Relaxed point defects in Cu3Ta7O19 (P63/m)

Each is one defect in a periodic cell, named by the atoms that it adds and removes. Nearby atoms may have rearranged, and its site needn't be the most stable one. Unless it was free, the lattice is the bulk crystal's, which may come from another functional.

One O vacancy (Cu18O113Ta42), relaxed in r2SCAN:
173
Lattice="-9.3438 -5.3946 0 9.3438 -5.3946 0 0 0 20.2128" pbc="T T T"
Cu -4.748 -8.046 -0.002
Cu -1.491 -8.035 0.011
Cu 1.455 -8.036 0.003
Cu -6.213 -5.48 0.011
Cu -0.002 -5.483 -0.002
Cu 6.232 -5.512 0.003
Ta 3.115 -5.395 0.016
Cu -4.595 -2.654 -0.002
Cu -1.64 -2.669 0.011
Cu 1.657 -2.637 0.003
Ta 0 0 0.065
O -0.968 -9.436 1.133
O -3.82 -6.873 1.124
O 2.374 -6.868 1.145
O -1.481 -5.266 1.124
O 4.76 -5.299 1.145
O -7.688 -5.233 1.133
O -4.042 -4.044 1.124
O 2.209 -4.017 1.145
O -0.688 -1.515 1.133
O 3.108 -8.863 2.803
O 0.114 -3.655 2.803
O 6.121 -3.666 2.803
O 0.756 -8.763 3.149
O -1.705 -7.26 3.103
Ta -3.907 -7.189 3.146
O 4.976 -7.24 3.08
O 0.586 -6.084 3.08
O 7.211 -5.753 3.149
O -5.435 -5.683 3.103
Ta -1.165 -5.184 3.146
Ta -4.272 -3.812 3.146
O -2.204 -3.241 3.103
O 3.782 -2.86 3.08
O 1.377 -1.668 3.149
Ta -1.209 -9.284 3.182
Ta 2.095 -7.169 3.165
O 3.115 -5.395 3.248
Ta 5.161 -5.39 3.165
Ta -7.436 -5.1 3.182
Ta 2.088 -3.625 3.165
Ta -0.699 -1.799 3.182
O -3.115 -5.395 3.336
O -3.821 -7.371 5.048
O 2.384 -7.312 5.033
O 5.141 -5.069 5.033
O -1.05 -5.018 5.048
O -4.473 -3.795 5.048
O 1.819 -3.803 5.033
O -1.269 -9.301 5.076
O -7.421 -5.04 5.076
O -0.654 -1.843 5.076
O -3.115 -5.395 6.797
O 3.115 -5.395 6.781
Ta -3.89 -7.238 6.931
Ta 2.302 -7.191 6.949
Ta 5.077 -5.201 6.949
Ta -1.13 -5.144 6.931
Ta -4.323 -3.801 6.931
Ta 1.966 -3.792 6.949
O 0 0 6.905
Ta -1.039 -9.051 6.965
O 0.722 -8.348 7.009
O 4.565 -7.228 7.01
O -1.602 -7.15 6.975
O 6.869 -5.99 7.009
O -5.391 -5.827 6.975
O 0.802 -5.734 7.01
Ta -7.319 -5.364 6.965
O -2.351 -3.207 6.975
O 3.977 -3.222 7.01
Ta -0.986 -1.769 6.965
O 1.753 -1.845 7.009
O -3.042 -9.031 7.295
O -6.3 -3.64 7.295
O -0.002 -3.514 7.295
O -0.931 -9.427 8.972
O -3.786 -6.899 8.969
O 2.415 -6.877 8.968
O -7.698 -5.269 8.972
O 4.748 -5.259 8.968
O -1.476 -5.224 8.969
O -4.082 -4.061 8.969
O 2.181 -4.048 8.968
O -0.714 -1.488 8.972
Cu -1.51 -8.061 10.11
Cu 1.521 -8.065 10.106
Cu -6.226 -5.451 10.11
Ta -3.115 -5.395 10.093
Cu 0 -5.426 10.101
Ta 3.115 -5.395 10.126
Cu 6.224 -5.44 10.106
Cu -4.645 -2.682 10.101
Cu -1.608 -2.671 10.11
Cu 1.599 -2.679 10.106
Cu 4.645 -2.681 10.101
Ta 0 0 10.129
O 0.683 -9.291 11.244
O -2.155 -6.725 11.249
O 4.072 -6.736 11.245
O -4.747 -5.561 11.249
O 1.474 -5.553 11.245
O 7.705 -5.552 11.244
O -2.442 -3.898 11.249
O 3.798 -3.895 11.245
O 0.956 -1.34 11.244
O -6.222 -7.189 12.892
O -0.007 -7.189 12.892
O -3.115 -1.806 12.892
O -1.564 -8.994 13.231
O -3.88 -7.68 13.223
O 2.33 -7.648 13.227
O -7.007 -4.937 13.231
O -0.753 -4.915 13.223
O 5.458 -4.947 13.227
O -4.711 -3.589 13.223
O 1.555 -3.589 13.227
O -0.772 -2.252 13.231
Ta 0.848 -8.974 13.291
Ta -1.99 -7.056 13.266
Ta 4.252 -7.041 13.278
Ta 1.12 -5.556 13.278
Ta 7.347 -5.568 13.291
Ta -5.116 -5.537 13.266
Ta -2.238 -3.59 13.266
Ta 3.972 -3.586 13.278
Ta 1.148 -1.642 13.291
O -3.115 -5.395 13.39
O 3.115 -5.395 13.382
O 0 0 13.386
O 0.665 -8.833 15.169
O -1.749 -6.94 15.154
O 4.469 -6.944 15.164
O -5.136 -5.805 15.154
O 1.095 -5.792 15.164
O 7.318 -5.797 15.169
O -2.459 -3.439 15.154
O 3.78 -3.447 15.164
O 1.362 -1.554 15.169
O -3.115 -5.395 16.926
O 3.115 -5.395 16.93
O 0 0 16.922
Ta -1.98 -7.049 17.037
Ta -5.115 -5.55 17.037
Ta -2.249 -3.584 17.037
O -1.561 -8.989 17.099
Ta 0.85 -8.981 17.072
O -3.879 -7.67 17.09
O 2.337 -7.664 17.11
Ta 4.242 -7.05 17.053
Ta 7.353 -5.562 17.072
Ta 1.117 -5.543 17.053
O -7.004 -4.943 17.099
O -0.762 -4.919 17.09
O 5.468 -4.933 17.11
O -4.703 -3.595 17.09
O 1.538 -3.587 17.11
Ta 3.984 -3.59 17.053
O -0.779 -2.253 17.099
Ta 1.14 -1.64 17.072
O -6.22 -7.196 17.425
O -0.002 -7.184 17.425
O -3.122 -1.804 17.425
O 0.661 -9.295 19.079
O -2.148 -6.725 19.061
O 4.073 -6.724 19.079
O -4.75 -5.567 19.061
O 1.484 -5.559 19.079
O 7.719 -5.569 19.079
O -2.446 -3.893 19.061
O 3.787 -3.9 19.079
O 0.964 -1.32 19.079
Ta -3.115 -5.395 20.187
